Relaxed structures: In0.25Al0.375Ga0.375N/GaN on GaN(10−10)

Each layer is strained to the substrate's lattice, and an alloy is one quasirandom cell.

A superlattice of the two layers (Al12Ga44In8N64), relaxed in r2SCAN:
128
Lattice="10.362 0 0 0 6.364 0 0 0 22.3875" pbc="T T T"
N 5.741 1.705 0.912
N 5.909 4.669 0.895
In 3.808 4.757 0.936
N 0.643 1.6 0.955
Ga 3.801 1.611 0.993
Al 9.111 1.598 0.972
N 0.672 4.764 0.955
Al 9.114 4.758 0.972
Al 1.218 0.014 1.851
In 6.512 0.023 1.906
Al 1.221 3.168 1.858
Ga 6.52 3.172 1.905
N 8.471 3.172 1.854
N 8.622 6.363 1.854
N 3.13 0.088 1.994
N 3.105 3.097 2.015
N 0.509 3.196 3.564
N 0.56 6.349 3.581
Ga 3.938 0.006 3.782
Ga 3.974 3.177 3.761
N 5.953 3.181 3.818
Ga 8.973 3.188 3.768
Ga 9.025 6.353 3.779
N 5.893 0.006 3.924
N 3.353 1.603 4.642
In 1.248 1.603 4.689
Al 6.521 1.583 4.748
In 1.295 4.76 4.705
N 8.432 1.585 4.788
N 3.41 4.762 4.752
Al 6.469 4.785 4.764
N 8.388 4.774 4.801
N 5.962 1.509 6.525
N 5.797 4.868 6.535
Al 9.084 1.579 6.617
Al 9.083 4.778 6.608
N 0.634 1.583 6.734
In 3.858 1.579 6.666
N 0.604 4.779 6.712
Ga 3.858 4.788 6.658
N 8.614 3.183 7.501
Ga 6.528 6.354 7.541
N 8.471 6.352 7.494
Al 1.211 3.203 7.578
In 6.514 3.208 7.604
Al 1.216 6.343 7.578
N 3.138 3.29 7.684
N 3.114 6.256 7.689
N 0.57 3.184 9.307
N 0.523 6.361 9.285
Ga 9.029 3.181 9.423
Ga 3.968 6.342 9.447
N 5.936 6.361 9.448
Ga 8.979 6.361 9.401
Ga 3.93 3.203 9.485
N 5.875 3.185 9.621
In 1.295 1.576 10.403
N 3.412 1.577 10.395
Al 6.469 1.578 10.413
N 8.372 1.591 10.384
In 1.294 4.787 10.412
N 3.407 4.788 10.441
Al 6.473 4.785 10.421
N 8.373 4.77 10.389
N 5.879 1.578 12.218
N 5.882 4.785 12.224
Ga 3.929 1.586 12.267
Ga 9.021 1.589 12.258
Ga 3.933 4.777 12.288
Ga 9.02 4.773 12.263
N 0.6 1.589 12.4
N 0.597 4.774 12.406
N 3.246 0.003 13.186
Ga 6.477 0.001 13.189
N 8.416 0 13.2
N 3.25 3.179 13.178
Ga 6.473 3.18 13.171
N 8.413 3.18 13.196
Ga 1.282 0 13.268
Ga 1.283 3.181 13.261
Ga 3.878 0 15.032
Ga 3.879 3.182 15.028
N 5.831 3.182 15.014
Ga 9.059 3.182 15.041
N 5.829 6.363 15.023
Ga 9.061 6.363 15.044
N 0.649 3.182 15.089
N 0.649 6.363 15.093
N 3.239 1.591 15.941
Ga 6.471 1.59 15.945
Ga 6.468 4.773 15.949
Ga 1.286 1.591 15.992
N 8.421 1.59 15.968
Ga 1.287 4.772 15.996
N 3.242 4.772 15.952
N 8.42 4.772 15.972
N 0.643 1.59 17.82
Ga 3.881 1.591 17.772
N 5.833 1.587 17.784
Ga 9.055 1.589 17.817
N 0.647 4.774 17.828
Ga 3.877 4.774 17.795
N 5.831 4.777 17.79
Ga 9.057 4.774 17.822
Ga 1.285 0.004 18.738
N 3.241 0.014 18.698
Ga 6.466 0.002 18.725
Ga 1.284 3.178 18.734
N 3.238 3.169 18.691
Ga 6.469 3.18 18.703
N 8.419 3.18 18.747
N 8.416 0.001 18.753
Ga 3.877 0.017 20.535
Ga 3.876 3.167 20.524
N 5.835 3.183 20.532
N 0.632 0.015 20.568
N 5.84 0.001 20.579
Ga 9.047 0.009 20.604
N 0.632 3.167 20.562
Ga 9.05 3.171 20.597
N 3.172 4.772 21.32
Ga 1.276 1.593 21.499
N 3.232 1.594 21.501
Ga 6.459 1.615 21.496
Ga 1.239 4.771 21.464
Ga 6.512 4.753 21.465
N 8.426 1.592 21.58
N 8.47 4.77 21.561
